Relaxed structures: P63/mmc BN(0001) on R-3m RbHoSe2(0001)

6 cells of BN(0001) on 2 of RbHoSe2(0001), with [1-100] along [11-20]; the film is strained by −3.6% and −3.6% in the plane and −2.0% along its normal. The learned potential PET-MAD placed the film on the substrate, for up to three pairs of terminations. DFT then relaxed up to 6 Å on each side of the interface, with the rest of the substrate held and the rest of the film rigid, and the same atoms of each slab alone.

The interface (36 B, 6 Ho, 36 N, 6 Rb and 12 Se atoms), relaxed in r2SCAN+rVV10:
96
Lattice="-2.0881 3.6167 0 -6.2643 -3.6167 0 0 0 56" pbc="T T F"
Rb -4.193 -0.014 6.675
Se -6.276 -1.213 8.797
Se -4.167 2.416 8.792
Ho -4.196 -2.423 10.366
Ho -2.076 1.21 10.357
Se -4.176 0 11.94
Se 0 0 11.94
Rb -6.264 -1.206 14.338
Rb -2.088 -1.206 14.338
Se -4.176 -2.411 16.735
Se -2.088 1.206 16.735
Ho -4.176 0 18.287
Ho 0 0 18.287
Se -6.264 -1.206 19.839
Se -2.088 -1.206 19.839
Rb -4.176 -2.411 22.236
Rb -2.088 1.206 22.236
Se -6.254 -3.607 24.642
Se -4.176 0.003 24.66
Ho -6.279 -1.21 26.202
Ho -2.061 -1.187 26.202
Se -4.187 -2.413 27.752
Se -2.063 1.223 27.759
Rb -4.162 0.015 29.81
N -6.729 -0.675 32.616
B -5.346 -3.087 32.666
N -0.486 0.518 32.698
B -1.176 1.732 32.731
N -4.64 -1.879 32.835
B -5.352 -0.676 32.889
B -1.167 -0.672 32.996
N -2.557 1.733 33.003
B -3.267 -1.884 33.135
N -4.666 0.515 33.201
B -3.256 0.532 33.203
N -2.554 -0.676 33.258
N -6.827 -1.646 36.01
B -6.13 -2.855 36.08
B -6.126 -0.444 36.212
N -6.819 0.769 36.178
B -1.957 1.963 36.183
N -2.662 3.17 36.156
B -4.046 -1.654 36.445
B -1.952 -0.445 36.414
N -2.643 0.769 36.444
N -4.753 -0.45 36.492
B -4.043 0.76 36.548
N -4.739 1.969 36.599
N -6.137 -2.841 39.656
B -6.833 -1.635 39.656
N -4.049 -1.636 39.656
N -6.137 -0.43 39.656
B -4.745 -0.43 39.656
N -1.961 -0.43 39.656
B -6.833 0.776 39.656
N -4.049 0.775 39.656
B -2.657 0.776 39.656
B -4.745 1.981 39.656
N -1.961 1.981 39.656
B -2.657 3.187 39.656
B -6.139 -2.843 42.831
N -6.835 -1.638 42.83
B -4.051 -1.638 42.831
B -6.139 -0.432 42.831
N -4.747 -0.433 42.83
B -1.963 -0.432 42.831
N -6.835 0.773 42.83
B -4.051 0.773 42.831
N -2.659 0.773 42.83
N -4.747 1.979 42.83
B -1.963 1.979 42.831
N -2.659 3.184 42.83
N -6.136 -2.867 46.079
B -6.831 -1.661 46.079
N -4.048 -1.661 46.079
N -6.136 -0.456 46.079
B -4.743 -0.455 46.079
N -1.96 -0.456 46.079
N -4.048 0.75 46.079
B -6.831 0.75 46.079
B -2.655 0.75 46.079
B -4.743 1.956 46.079
N -1.96 1.955 46.079
B -2.655 3.161 46.079
B -6.135 -2.841 49.347
N -6.831 -1.636 49.343
B -4.046 -1.635 49.347
B -6.135 -0.43 49.347
N -4.742 -0.43 49.343
B -1.958 -0.43 49.347
N -6.831 0.775 49.343
B -4.046 0.776 49.347
N -2.654 0.775 49.343
N -4.742 1.981 49.343
B -1.958 1.981 49.347
N -2.654 3.187 49.343

The strained slab of P63/mmc BN(0001) alone (36 B and 36 N atoms), relaxed in r2SCAN+rVV10:
72
Lattice="-2.0881 3.6167 0 -6.2643 -3.6167 0 0 0 30.24" pbc="T T F"
N -6.046 -2.854 6.801
B -6.745 -1.646 6.868
N -1.884 1.963 6.932
N -6.037 -0.436 6.962
B -6.744 0.769 7
B -2.574 3.177 6.978
B -4.662 -0.438 7.241
B -2.568 0.772 7.219
N -3.972 -1.653 7.274
N -1.863 -0.433 7.252
N -3.959 0.766 7.421
B -4.658 1.975 7.353
N -6.835 -1.646 10.222
B -6.136 -2.851 10.288
N -6.827 0.771 10.327
B -6.136 -0.44 10.355
B -1.959 1.97 10.405
N -2.659 3.177 10.394
B -4.052 -1.646 10.536
N -4.753 -0.44 10.566
B -1.957 -0.436 10.587
N -2.65 0.775 10.628
B -4.05 0.768 10.655
N -4.749 1.975 10.691
N -6.141 -2.841 13.773
B -6.837 -1.635 13.772
N -4.053 -1.636 13.773
N -6.141 -0.43 13.773
B -4.749 -0.429 13.772
N -1.965 -0.43 13.773
B -6.837 0.776 13.772
N -4.053 0.776 13.773
B -2.661 0.776 13.772
B -4.749 1.982 13.772
N -1.965 1.981 13.773
B -2.661 3.187 13.772
B -6.143 -2.843 16.947
N -6.839 -1.638 16.947
B -4.055 -1.637 16.947
B -6.143 -0.432 16.947
N -4.751 -0.432 16.947
B -1.967 -0.432 16.947
N -6.839 0.773 16.947
B -4.055 0.774 16.947
N -2.663 0.773 16.947
N -4.751 1.979 16.947
B -1.967 1.979 16.947
N -2.663 3.184 16.947
N -6.14 -2.867 20.195
B -6.835 -1.661 20.195
N -4.052 -1.661 20.195
N -6.14 -0.455 20.195
B -4.747 -0.455 20.195
N -1.964 -0.455 20.195
B -6.835 0.75 20.195
N -4.052 0.75 20.195
B -2.659 0.75 20.195
B -4.747 1.956 20.195
N -1.964 1.956 20.195
B -2.659 3.162 20.195
B -6.139 -2.841 23.463
N -6.835 -1.635 23.459
B -4.051 -1.635 23.463
B -6.139 -0.43 23.463
N -4.747 -0.43 23.459
B -1.962 -0.43 23.463
N -6.835 0.776 23.459
B -4.051 0.776 23.463
N -2.658 0.776 23.459
N -4.746 1.981 23.459
B -1.962 1.982 23.463
N -2.658 3.187 23.459
